Relaxed structures: Sc2Pt2Ga

In Sc2Pt2Ga, one Ga atom in 6 was replaced by Si or Ge. All runs used one cell of 30 atoms, in which the atoms and the lattice relaxed.

Sc2Pt2Ga (Immm), relaxed in PBEsol (our DFT code):
{"group": "Immm", "cell": {"a": 4.233, "b": 5.453, "c": 7.721}, "sites": [["Ga", "2b", 0, 0.5, 0.5], ["Pt", "4g", 0, 0.2619, 0], ["Sc", "4i", 0, 0, 0.3023]]}

Sc2Pt2Ga (Immm), relaxed in vdW-DF3-opt2 (Quantum ESPRESSO):
{"group": "Immm", "cell": {"a": 4.251, "b": 5.497, "c": 7.719}, "sites": [["Ga", "2b", 0, 0.5, 0.5], ["Pt", "4g", 0, 0.2627, 0], ["Sc", "4i", 0, 0, 0.302]]}

Sc2Pt2Ga (Immm), relaxed in HSE06 (our DFT code):
{"group": "Immm", "cell": {"a": 4.276, "b": 5.481, "c": 7.761}, "sites": [["Ga", "2b", 0, 0.5, 0.5], ["Pt", "4g", 0, 0.2614, 0], ["Sc", "4i", 0, 0, 0.3024]]}

Si substituting for Ga in Sc2Pt2Ga (Immm), 1 in 6, relaxed in r2SCAN (our DFT code):
{"group": "C2/m", "cell": {"a": 8.887, "b": 16.425, "c": 8.449, "beta": 118.38}, "sites": [["Ga", "2c", 0, 0, 0.5], ["Ga", "4g", 0, 0.3329, 0], ["Ga", "4h", 0, 0.3333, 0.5], ["Pt", "8j", 0.0003, 0.0863, 0.7538], ["Pt", "8j", 0.0009, 0.2454, 0.2502], ["Pt", "8j", 0.0065, 0.4204, 0.253], ["Sc", "4i", 0.1977, 0.5, 0.0913], ["Sc", "4i", 0.1979, 0.5, 0.6064], ["Sc", "8j", 0.1966, 0.1669, 0.5985], ["Sc", "8j", 0.1989, 0.165, 0.0992], ["Si", "2a", 0, 0, 0]]}

Si substituting for Ga in Sc2Pt2Ga (Immm), 1 in 6, relaxed in PBEsol (our DFT code):
{"group": "C2/m", "cell": {"a": 8.829, "b": 16.312, "c": 8.416, "beta": 118.46}, "sites": [["Ga", "2a", 0, 0, 0], ["Ga", "4g", 0, 0.3332, 0], ["Ga", "4h", 0, 0.3328, 0.5], ["Pt", "8j", 0.0002, 0.0862, 0.2542], ["Pt", "8j", 0.0009, 0.2454, 0.7502], ["Pt", "8j", 0.0062, 0.4204, 0.753], ["Sc", "4i", 0.1974, 0.5, 0.5917], ["Sc", "4i", 0.1975, 0.5, 0.1057], ["Sc", "8j", 0.1964, 0.1668, 0.0985], ["Sc", "8j", 0.1987, 0.1651, 0.599], ["Si", "2c", 0, 0, 0.5]]}

Si substituting for Ga in Sc2Pt2Ga (Immm), 1 in 6, relaxed in vdW-DF3-opt2 (Quantum ESPRESSO):
{"group": "C2/m", "cell": {"a": 8.835, "b": 16.441, "c": 8.453, "beta": 118.58}, "sites": [["Ga", "2a", 0, 0, 0], ["Ga", "4g", 0, 0.3333, 0], ["Ga", "4h", 0, 0.3328, 0.5], ["Pt", "8j", 0.0002, 0.0866, 0.2537], ["Pt", "8j", 0.0009, 0.2452, 0.7501], ["Pt", "8j", 0.0065, 0.4206, 0.7531], ["Sc", "4i", 0.1978, 0.5, 0.5915], ["Sc", "4i", 0.1979, 0.5, 0.1063], ["Sc", "8j", 0.1966, 0.1669, 0.0986], ["Sc", "8j", 0.199, 0.165, 0.5992], ["Si", "2c", 0, 0, 0.5]]}

Si substituting for Ga in Sc2Pt2Ga (Immm), 1 in 6, relaxed in HSE06 (our DFT code):
{"group": "C2/m", "cell": {"a": 8.884, "b": 16.388, "c": 8.498, "beta": 118.57}, "sites": [["Ga", "2a", 0, 0, 0], ["Ga", "4g", 0, 0.3336, 0], ["Ga", "4h", 0, 0.333, 0.5], ["Pt", "8j", 0.0003, 0.0861, 0.2532], ["Pt", "8j", 0.0007, 0.2456, 0.75], ["Pt", "8j", 0.0073, 0.4201, 0.7534], ["Sc", "4i", 0.1974, 0.5, 0.5898], ["Sc", "4i", 0.1975, 0.5, 0.1077], ["Sc", "8j", 0.196, 0.1669, 0.0982], ["Sc", "8j", 0.1984, 0.1646, 0.5988], ["Si", "2c", 0, 0, 0.5]]}

Ge substituting for Ga in Sc2Pt2Ga (Immm), 1 in 6, relaxed in r2SCAN (our DFT code):
{"group": "C2/m", "cell": {"a": 8.877, "b": 16.454, "c": 8.493, "beta": 118.58}, "sites": [["Ga", "2a", 0, 0, 0], ["Ga", "4g", 0, 0.3337, 0], ["Ga", "4h", 0, 0.3335, 0.5], ["Ge", "2c", 0, 0, 0.5], ["Pt", "8j", 0.0001, 0.2462, 0.2516], ["Pt", "8j", 0.0006, 0.0878, 0.2461], ["Pt", "8j", 0.0067, 0.4205, 0.7531], ["Sc", "4i", 0.1982, 0.5, 0.5918], ["Sc", "4i", 0.1984, 0.5, 0.1065], ["Sc", "8j", 0.1965, 0.1673, 0.0981], ["Sc", "8j", 0.1991, 0.1651, 0.5995]]}

Ge substituting for Ga in Sc2Pt2Ga (Immm), 1 in 6, relaxed in PBEsol (our DFT code):
{"group": "C2/m", "cell": {"a": 8.818, "b": 16.339, "c": 8.46, "beta": 118.66}, "sites": [["Ga", "2a", 0, 0, 0], ["Ga", "4g", 0, 0.3336, 0], ["Ga", "4h", 0, 0.3334, 0.5], ["Ge", "2c", 0, 0, 0.5], ["Pt", "8j", 0.0001, 0.2462, 0.2515], ["Pt", "8j", 0.0005, 0.0877, 0.2469], ["Pt", "8j", 0.0064, 0.4205, 0.753], ["Sc", "4i", 0.1978, 0.5, 0.5924], ["Sc", "4i", 0.198, 0.5, 0.1054], ["Sc", "8j", 0.1964, 0.1672, 0.098], ["Sc", "8j", 0.1986, 0.1652, 0.5993]]}

Ge substituting for Ga in Sc2Pt2Ga (Immm), 1 in 6, relaxed in vdW-DF3-opt2 (Quantum ESPRESSO):
{"group": "C2/m", "cell": {"a": 8.824, "b": 16.469, "c": 8.497, "beta": 118.79}, "sites": [["Ga", "2a", 0, 0, 0], ["Ga", "4g", 0, 0.3336, 0], ["Ga", "4h", 0, 0.3335, 0.5], ["Ge", "2c", 0, 0, 0.5], ["Pt", "8j", 0.0003, 0.246, 0.2518], ["Pt", "8j", 0.0006, 0.0881, 0.2461], ["Pt", "8j", 0.0069, 0.4207, 0.7532], ["Sc", "4i", 0.1983, 0.5, 0.592], ["Sc", "4i", 0.1985, 0.5, 0.1063], ["Sc", "8j", 0.1966, 0.1674, 0.098], ["Sc", "8j", 0.1989, 0.165, 0.5996]]}

Ge substituting for Ga in Sc2Pt2Ga (Immm), 1 in 6, relaxed in HSE06 (our DFT code):
{"group": "C2/m", "cell": {"a": 8.874, "b": 16.413, "c": 8.543, "beta": 118.77}, "sites": [["Ga", "2a", 0, 0, 0], ["Ga", "4g", 0, 0.3338, 0], ["Ga", "4h", 0, 0.3336, 0.5], ["Ge", "2c", 0, 0, 0.5], ["Pt", "8j", 0.0001, 0.2463, 0.2514], ["Pt", "8j", 0.0004, 0.0874, 0.2462], ["Pt", "8j", 0.0071, 0.4202, 0.7534], ["Sc", "4i", 0.1976, 0.5, 0.5907], ["Sc", "4i", 0.1978, 0.5, 0.1071], ["Sc", "8j", 0.1959, 0.1672, 0.0979], ["Sc", "8j", 0.1986, 0.165, 0.599]]}
